ZrTiS4Br4 (C2)

This crystal was derived from ZrS2Br2 (C2/m; itself a constructed crystal) by replacing 50% of the Zr by Ti in an ordered pattern.

We optimised the atoms and lattice with plane-wave HSE06+D3 in VASP, keeping the symmetry. For comparison we relaxed it with r2SCAN+D3(BJ) (our DFT code) and the machine-learned potential PET-OMat-S+D3(BJ).

Computing times, on virtual CPUs of a shared AMD EPYC server
Method | k-points | One run
HSE06+D3 (VASP) | 2×2×2 | not given
r2SCAN+D3(BJ) (our DFT code) | 4×4×4 | 75 s on 1 CPU
r2SCAN+D3(BJ)-ATM (our DFT code) | 4×4×4 | 50 s on 1 CPU
TASK (VASP) | 4×4×4 | not given
HSE12s+SOC (our DFT code) | 2×2×2 | 96 s on 2 CPUs
PET-OMat-S+D3(BJ) | n/a | under 1 s on 1 CPU
PBEsol+DMFT (w2dynamics) | 6×6×6 | not given
One run is the wall time to compute the 10-atom cell from scratch, at fixed geometry with those k-points, plus any analysis of its bands, orbitals and charges, which differs between methods. Semilocal runs correct the energies, forces and stresses of HSE06+D3 (VASP) for a coarse k-mesh, and a single run's time leaves them out. DMFT's k-points and times are for primitive cells, which can have fewer atoms, and one run covers its bands and all the iterations of its loop.

The formation energy's elemental references include the Br2 molecule and the S8 molecule. HSE06+D3 (VASP): In tests on layered crystals, this functional mostly had a layer's own lattice within 1%, but put the layers 2 to 3% too far apart. The HSE06+D3 k-mesh is coarse, which can put its gap about 0.1 eV off.

The crystal is monoclinic (C2). Its primitive cell in fractional coordinates:
a, b, c = 6.761, 6.761, 7.127 Å; α, β, γ = 100.46°, 100.46°, 120.89°
S 0.1309 0.1396 0.2924
S 0.8604 0.8691 0.7076
S 0.2987 0.3106 0.1093
S 0.6894 0.7013 0.8907
Br 0.0171 0.427 0.7617
Br 0.9744 0.5514 0.23
Br 0.573 0.9829 0.2383
Br 0.4486 0.0256 0.77
Ti 0.8639 0.1361 0
Zr 0.1435 0.8565 0

Property | HSE06+D3 | r2SCAN+D3(BJ) | PET-OMat-S+D3(BJ)
Band gap (eV) | 2.14 | 1.28 | n/a
Formation energy (eV/atom) | n/a | −1.401 | −1.301
Volume per atom (Å³) | 25.99 | 25.29 | 24.48
Bulk modulus (GPa) | n/a | n/a | 23
Harmonic-mean hole mass (m_e) | n/a | 2.65 | n/a

TASK in the program VASP disagrees on the harmonic-mean hole mass, giving 3.35 m_e. Dynamical mean-field theory (PBEsol+DMFT in w2dynamics; U = 4.6 eV and J = 0.57 eV on Ti d; a static U of 3 eV on Br p and 3 eV on S p) describes the paramagnet at 600 K. Such results depend on U and J, and a gap is typically 0.6 eV off. The paramagnet is an insulator, whose states are 12% Ti d just below the gap and 68% just above. It has a gap of about 1.1 eV and no large unscreened d moment.

At 0 K, HSE06+D3 finds no imaginary vibration at the zone centre. Its HSE06+D3 energy of mixing from ZrS2Br2 and TiS2Br2 in the C2/m structure is +5 meV/atom.